Relaxed structures from a DFT study of PH3 adsorbed on hydroxylated bixbyite In2O3(111), with 3.4 bridging OH per nm²

They can include metastable forms and reference structures, such as a clean host or a free molecule. Learned potentials proposed many of the starting structures, and made any amorphous part.

A slab (H15In48O78P), relaxed in r2SCAN+rVV10 with the first 49 atoms held:
142
Lattice="14.3236 0 0 -7.1618 12.4046 0 0 0 28" pbc="T T F"
H 4.276 0.312 5.001
H 11.913 3.546 5
H 5.291 8.563 5
H 0.086 6.326 5.257
H -1.729 9.163 5.256
H 1.632 9.319 5.257
O 4.125 0.157 5.938
O 12.12 3.493 5.937
O 5.232 8.755 5.94
O -0.043 6.332 6.211
O 1.694 9.202 6.211
O -1.659 9.272 6.21
O 3.449 5.996 6.622
O -3.696 6.417 6.621
O 0.241 12.394 6.621
O 8.838 3.029 6.812
O 5.363 3.233 6.812
O 7.277 6.14 6.812
O 10.528 0.131 6.859
O 2.008 3.218 6.858
O 8.942 9.053 6.859
In -1.904 5.331 7.169
In 3.492 8.091 7.17
In -1.595 11.385 7.169
In 3.666 1.933 7.328
In 7.031 1.986 7.265
In 10.812 2.209 7.328
In 9.084 5.096 7.264
In 5.364 5.319 7.264
In 7 8.26 7.328
In -0.003 8.269 7.389
In 1.7 5.216 7.525
In -3.497 8.32 7.525
In 1.79 11.269 7.525
In 0.347 2.245 7.673
In -5.394 10.978 7.673
In 5.04 11.583 7.672
O 1.87 0.644 7.817
O 12.826 1.298 7.816
O 6.782 10.46 7.818
O -0.257 4.351 8.133
O 3.517 10.007 8.134
O -3.268 10.448 8.133
O 5.279 0.783 8.196
O 11.002 4.181 8.196
O 5.197 7.437 8.195
O -1.653 7.294 8.305
O 1.667 7.327 8.305
O -0.021 10.185 8.306
O 7.314 2.24 9.329
O 5.454 4.938 9.322
O 8.712 5.205 9.325
O 10.551 1.842 9.525
O 3.48 2.34 9.523
O 7.448 8.217 9.524
O 1.935 4.881 9.693
O -3.908 8.281 9.689
O 1.959 11.646 9.689
O -5.56 11.14 9.849
O 5.263 11.648 9.848
O 0.292 2.028 9.852
In 2.056 0.874 10.167
In 5.416 1.276 10.206
In 12.538 1.346 10.165
In 10.5 4.046 10.204
In 5.568 7.071 10.201
In 6.886 10.185 10.168
In -0.003 4.148 10.329
In -3.581 10.331 10.313
In 3.575 10.337 10.311
In 7.16 4.129 10.365
In 8.76 1.195 10.462
In 3.819 4.216 10.451
In 1.783 6.922 10.461
In 8.901 6.984 10.453
In -2.061 7.387 10.459
In 0.268 10.484 10.453
O -0.303 6.251 10.799
O 1.892 9.029 10.766
O -1.605 9.529 10.774
O -1.933 3.384 10.944
O 5.194 9.038 10.948
O -3.267 12.382 10.95
O 6.872 0.039 11.134
O 10.825 5.931 11.118
O 3.777 6.416 11.115
O 5.6 3.035 11.373
O 8.888 3.325 11.378
O 6.989 6.026 11.374
O 12.642 0.942 12.313
O 1.649 0.981 12.312
O 7.181 10.484 12.314
O 9.126 0.839 12.463
O 0.254 3.962 12.528
O 3.322 4.064 12.451
O 9.007 7.486 12.456
O -3.884 10.197 12.493
O 3.606 10.66 12.491
O 1.529 6.963 12.758
O -1.892 7.622 12.806
O 0.37 10.19 12.814
In 2.115 9.074 12.943
In -1.769 9.686 12.95
In -0.359 6.057 13.005
In -1.717 3.049 13.104
In 5.361 9.412 13.11
In -3.676 12.34 13.111
In 14.319 0.001 13.209
In 3.51 6.051 13.301
In 10.62 6.336 13.312
In 0.167 12.399 13.326
In 5.235 3.154 13.44
In 7.267 6.285 13.446
In 10.827 0.167 13.467
In 1.892 2.931 13.456
In 8.956 2.947 13.452
In 8.748 9.293 13.463
O -2.082 5.029 13.747
O 3.792 8.138 13.781
O -1.786 11.608 13.776
O 7.048 2.11 13.895
O 8.929 5.042 13.896
O 5.46 5.224 13.897
O 3.674 1.837 14.047
O 6.908 8.297 14.046
O 10.878 2.249 14.055
O 0.033 1.931 14.412
O -5.5 11.407 14.403
O 5.463 11.459 14.404
O -4.138 8.112 14.717
O 1.922 11.894 14.709
O 2.273 4.745 14.784
H -0.097 1.909 15.365
H 5.524 11.331 15.356
H -5.421 11.523 15.355
H 2.798 4.526 15.562
H -4.369 7.916 15.63
H 1.856 12.133 15.638
P -0.056 6.185 15.744
H -0.144 4.907 16.323
H 1 6.702 16.524
H -1.13 6.777 16.452

A slab (H15In48O78P), relaxed in r2SCAN+rVV10 with the first 49 atoms held:
142
Lattice="14.3236 0 0 -7.1618 12.4046 0 0 0 28" pbc="T T F"
H 4.276 0.312 5.001
H 11.913 3.546 5
H 5.291 8.563 5
H 0.086 6.326 5.257
H -1.729 9.163 5.256
H 1.632 9.319 5.257
O 4.125 0.157 5.938
O 12.12 3.493 5.937
O 5.232 8.755 5.94
O -0.043 6.332 6.211
O 1.694 9.202 6.211
O -1.659 9.272 6.21
O 3.449 5.996 6.622
O -3.696 6.417 6.621
O 0.241 12.394 6.621
O 8.838 3.029 6.812
O 5.363 3.233 6.812
O 7.277 6.14 6.812
O 10.528 0.131 6.859
O 2.008 3.218 6.858
O 8.942 9.053 6.859
In -1.904 5.331 7.169
In 3.492 8.091 7.17
In -1.595 11.385 7.169
In 3.666 1.933 7.328
In 7.031 1.986 7.265
In 10.812 2.209 7.328
In 9.084 5.096 7.264
In 5.364 5.319 7.264
In 7 8.26 7.328
In -0.003 8.269 7.389
In 1.7 5.216 7.525
In -3.497 8.32 7.525
In 1.79 11.269 7.525
In 0.347 2.245 7.673
In -5.394 10.978 7.673
In 5.04 11.583 7.672
O 1.87 0.644 7.817
O 12.826 1.298 7.816
O 6.782 10.46 7.818
O -0.257 4.351 8.133
O 3.517 10.007 8.134
O -3.268 10.448 8.133
O 5.279 0.783 8.196
O 11.002 4.181 8.196
O 5.197 7.437 8.195
O -1.653 7.294 8.305
O 1.667 7.327 8.305
O -0.021 10.185 8.306
O 7.33 2.206 9.363
O 5.479 4.958 9.354
O 8.731 5.201 9.361
O 3.498 2.364 9.527
O 10.54 1.822 9.562
O 7.456 8.213 9.571
O 1.952 4.897 9.693
O -3.882 8.277 9.726
O 1.928 11.639 9.722
O 0.304 2.034 9.841
O -5.566 11.152 9.844
O 5.231 11.642 9.86
In 2.064 0.881 10.139
In 12.563 1.355 10.112
In 5.414 1.314 10.191
In 10.497 4.008 10.195
In 5.586 7.075 10.212
In 6.877 10.197 10.16
In 0.009 4.148 10.303
In 3.545 10.326 10.317
In -3.567 10.352 10.285
In 7.185 4.127 10.387
In 1.785 6.937 10.449
In 0.175 10.504 10.371
In 3.825 4.238 10.454
In 8.921 6.996 10.526
In -2.034 7.388 10.461
In 8.771 1.174 10.55
O -0.272 6.261 10.808
O 3.92 0.002 10.928
O 1.743 9.086 10.915
O -1.922 3.385 10.95
O 5.162 9.043 10.97
O -1.597 9.529 10.969
O 10.847 5.891 11.106
O 3.765 6.464 11.146
O 6.857 0.011 11.2
O 5.639 3.034 11.409
O 8.904 3.252 11.433
O 7.048 6.051 11.423
O 12.712 0.936 12.252
O 1.66 1.013 12.293
O 7.159 10.482 12.325
O -4.047 10.278 12.38
O 0.311 3.944 12.48
O 3.362 4.08 12.468
O 9.146 7.458 12.614
O 3.571 10.637 12.553
O 9.043 0.718 12.659
O 1.545 6.936 12.849
O -1.893 7.508 12.834
In -0.3 6.001 12.989
In 2.221 8.959 12.99
In -1.626 3.03 13.093
In 5.405 9.392 13.131
In -3.706 12.372 13.066
In 0.041 0.004 13.204
In 10.712 6.143 13.246
In -2.205 9.517 13.157
In 7.063 0.205 13.332
In 10.975 0.208 13.287
In 3.548 6.035 13.356
In 1.919 2.934 13.468
In 8.982 2.933 13.516
In 5.215 3.222 13.464
In 7.323 6.28 13.505
In 8.728 9.338 13.482
O -1.846 11.493 13.746
O -1.943 4.98 13.831
O 8.999 5.013 13.947
O 5.501 5.259 13.94
O 3.888 8.1 13.859
O 0.581 9.947 13.937
O 3.709 1.827 14.045
O 7.022 2.213 13.992
O 10.928 2.215 14.002
O 6.967 8.301 14.088
O 0.031 1.94 14.399
O -5.5 11.468 14.418
O 5.459 11.498 14.397
O 2.22 4.748 14.729
O -3.752 8.812 14.662
O 0.883 11.9 15.206
H -0.138 1.956 15.348
H 5.495 11.443 15.359
H -5.443 11.628 15.366
P 0.479 10.098 15.501
H -3.665 9.027 15.595
H 2.409 4.687 15.669
H 0.18 8.71 15.745
H 7.833 0.052 15.966
H -0.683 10.547 16.152
H 1.598 10.095 16.354

A slab (H15In48O78P), relaxed in r2SCAN+rVV10 with the first 49 atoms held:
142
Lattice="14.3236 0 0 -7.1618 12.4046 0 0 0 28" pbc="T T F"
H 4.276 0.312 5.001
H 11.913 3.546 5
H 5.291 8.563 5
H 0.086 6.326 5.257
H -1.729 9.163 5.256
H 1.632 9.319 5.257
O 4.125 0.157 5.938
O 12.12 3.493 5.937
O 5.232 8.755 5.94
O -0.043 6.332 6.211
O 1.694 9.202 6.211
O -1.659 9.272 6.21
O 3.449 5.996 6.622
O -3.696 6.417 6.621
O 0.241 12.394 6.621
O 8.838 3.029 6.812
O 5.363 3.233 6.812
O 7.277 6.14 6.812
O 10.528 0.131 6.859
O 2.008 3.218 6.858
O 8.942 9.053 6.859
In -1.904 5.331 7.169
In 3.492 8.091 7.17
In -1.595 11.385 7.169
In 3.666 1.933 7.328
In 7.031 1.986 7.265
In 10.812 2.209 7.328
In 9.084 5.096 7.264
In 5.364 5.319 7.264
In 7 8.26 7.328
In -0.003 8.269 7.389
In 1.7 5.216 7.525
In -3.497 8.32 7.525
In 1.79 11.269 7.525
In 0.347 2.245 7.673
In -5.394 10.978 7.673
In 5.04 11.583 7.672
O 1.87 0.644 7.817
O 12.826 1.298 7.816
O 6.782 10.46 7.818
O -0.257 4.351 8.133
O 3.517 10.007 8.134
O -3.268 10.448 8.133
O 5.279 0.783 8.196
O 11.002 4.181 8.196
O 5.197 7.437 8.195
O -1.653 7.294 8.305
O 1.667 7.327 8.305
O -0.021 10.185 8.306
O 7.314 2.24 9.329
O 5.453 4.938 9.323
O 8.712 5.205 9.325
O 10.551 1.842 9.525
O 3.48 2.34 9.523
O 7.448 8.217 9.524
O 1.935 4.881 9.693
O -3.908 8.281 9.689
O 1.959 11.646 9.689
O -5.56 11.14 9.849
O 5.263 11.648 9.848
O 0.292 2.028 9.852
In 2.056 0.874 10.167
In 5.416 1.276 10.206
In 12.538 1.346 10.165
In 10.5 4.046 10.204
In 5.568 7.071 10.201
In 6.886 10.185 10.168
In -0.003 4.148 10.329
In -3.581 10.331 10.313
In 3.574 10.337 10.311
In 7.16 4.129 10.365
In 8.76 1.195 10.462
In 3.819 4.216 10.451
In 1.783 6.922 10.461
In 8.901 6.984 10.453
In -2.062 7.387 10.459
In 0.268 10.484 10.453
O -0.303 6.251 10.799
O 1.892 9.029 10.766
O -1.605 9.529 10.774
O -1.933 3.384 10.944
O 5.194 9.038 10.948
O -3.268 12.382 10.95
O 6.872 0.039 11.134
O 10.825 5.931 11.118
O 3.777 6.416 11.116
O 5.6 3.035 11.373
O 8.888 3.325 11.378
O 6.989 6.026 11.374
O 12.642 0.941 12.313
O 1.649 0.981 12.312
O 7.181 10.484 12.314
O 9.126 0.839 12.463
O 0.253 3.962 12.528
O 3.322 4.064 12.451
O 9.007 7.486 12.456
O -3.884 10.197 12.493
O 3.606 10.66 12.491
O 1.529 6.963 12.759
O -1.892 7.622 12.806
O 0.37 10.19 12.814
In 2.115 9.074 12.943
In -0.36 6.057 13.006
In -1.769 9.685 12.95
In -1.717 3.049 13.104
In 5.361 9.412 13.11
In -3.676 12.34 13.111
In 14.319 0.001 13.209
In 3.51 6.051 13.301
In 10.62 6.336 13.312
In 0.167 12.399 13.326
In 5.235 3.154 13.441
In 7.267 6.285 13.446
In 10.827 0.167 13.467
In 1.891 2.93 13.455
In 8.957 2.947 13.452
In 8.748 9.293 13.463
O -2.083 5.029 13.746
O 3.792 8.138 13.781
O -1.786 11.608 13.777
O 7.048 2.11 13.895
O 8.929 5.042 13.897
O 5.46 5.224 13.897
O 3.673 1.837 14.047
O 6.908 8.297 14.046
O 10.878 2.249 14.055
O 0.032 1.931 14.411
O -5.5 11.407 14.403
O 5.463 11.459 14.404
O -4.138 8.112 14.718
O 1.922 11.894 14.71
O 2.271 4.744 14.784
H -0.098 1.91 15.365
H 5.524 11.331 15.356
H -5.421 11.523 15.355
H 2.796 4.526 15.563
H -4.369 7.915 15.63
H 1.856 12.135 15.638
P -0.058 6.176 15.745
H -0.148 4.897 16.322
H 0.996 6.692 16.527
H -1.133 6.769 16.45
